Relaxed structures from a DFT study of the aqueous cleavage of the Ta-O bond of TaO(OH)2-OTaO(OH)2 (a cluster model of Ta2O5) by Cl⁻; 3 further explicit waters

They can include metastable forms and fragments. Learned potentials proposed many of the starting structures.

The reactants' complex (1 Cl, 10 H, 10 O and 2 Ta atoms, charge -1, singlet), relaxed in B3LYP-D4 in a continuum of water:
23
pbc="F F F"
O 2.559 -1.676 0.558
Ta 1.617 -0.308 -0.423
O 2.109 -0.937 -2.196
O 2.924 1.109 -0.361
O 0.469 0.285 0.957
Ta -1.448 0.383 1.573
O -0.746 0.203 3.421
O -1.998 -1.202 0.952
O -1.519 1.748 0.069
Cl -0.634 -1.125 -3.8
O 0.254 0.969 -1.659
O -3.117 1.133 2.287
O -0.051 -1.795 -0.802
H 1.506 -1.113 -2.946
H -0.842 -1.679 -0.202
H 2.445 -1.821 1.51
H -2.391 2.095 -0.171
H -0.507 1.329 -1.1
H 2.965 1.757 0.359
H -3.222 2.045 2.596
H -0.139 0.495 -2.432
H -0.388 -1.765 -1.731
H 0.154 -0.131 3.544

The products' complex (1 Cl, 10 H, 10 O and 2 Ta atoms, charge -1, singlet), relaxed in B3LYP-D4 in a continuum of water:
23
pbc="F F F"
O -2.158 -2.735 1.524
Ta -0.964 -2.105 0.381
O -0.082 -0.593 1.781
O 0.619 -3.118 1.032
O -1.907 -0.44 -0.256
Ta 0.466 2.56 -0.217
O 0.024 2.012 1.421
O 1.732 1.165 -0.913
O -0.208 4.389 -0.451
Cl 2.663 3.743 0.275
O -1.354 -3.214 -1.191
O -0.911 1.78 -1.307
O 0.6 -1.214 -1.147
H 0.748 -0.834 2.219
H 1.271 -1.832 -1.472
H 2.673 1.206 -0.689
H 0.333 5.19 -0.491
H -2.704 -0.192 0.234
H 1.507 -2.857 0.749
H -1.324 0.932 -0.964
H -0.065 0.403 1.632
H 1.059 -0.331 -1.035
H -2.017 -3.915 -1.116

An intermediate (1 Cl, 10 H, 10 O and 2 Ta atoms, charge -1, singlet), relaxed in B3LYP-D4 in a continuum of water:
23
pbc="F F F"
O 1.305 2.953 0.032
Ta 1.153 1.446 -0.873
O 0.195 2.157 -2.423
O 2.944 1.24 -1.654
O -0.607 0.741 0.047
Ta -1.468 -1.126 0.783
O -0.697 -2.083 -0.514
O -3.11 -0.558 -0.169
O 0.16 -1.075 2.022
Cl -2.406 0.591 2.647
O 1.976 0.137 0.698
O -2.322 -2.574 1.795
O 0.903 -0.616 -1.99
H -0.05 1.547 -3.136
H 0.319 -1.264 -1.493
H -3.711 0.073 0.252
H 0.039 -0.61 2.863
H 2.679 -0.477 0.434
H 3.647 1.854 -1.398
H -2.868 -2.38 2.571
H 1.304 -0.382 1.276
H 1.733 -1.081 -2.175
H -1.117 1.486 0.404

An intermediate (1 Cl, 10 H, 10 O and 2 Ta atoms, charge -1, singlet), relaxed in B3LYP-D4 in a continuum of water:
23
pbc="F F F"
O 2.114 -2.34 1.353
Ta 1.29 -1.697 -0.08
O 2.876 -1.248 -1.143
O 0.833 -3.424 -0.931
O 0.952 0.194 0.512
Ta -0.189 1.677 0.698
O -0.214 1.877 2.67
O 1.218 3.032 0.638
O -1.821 0.48 0.949
Cl -1.869 3.645 0.533
O -0.786 -1.873 0.7
O -0.533 1.576 -1.295
O 0.119 -0.865 -1.992
H 2.74 -0.863 -2.023
H 1.18 3.95 0.939
H -0.2 0.076 -1.836
H -2.445 0.602 1.678
H -1.371 -2.503 0.253
H 0.241 -3.483 -1.694
H -1.265 2.063 -1.699
H -1.297 -1.001 0.821
H -0.661 -1.369 -2.27
H -0.91 1.491 3.22
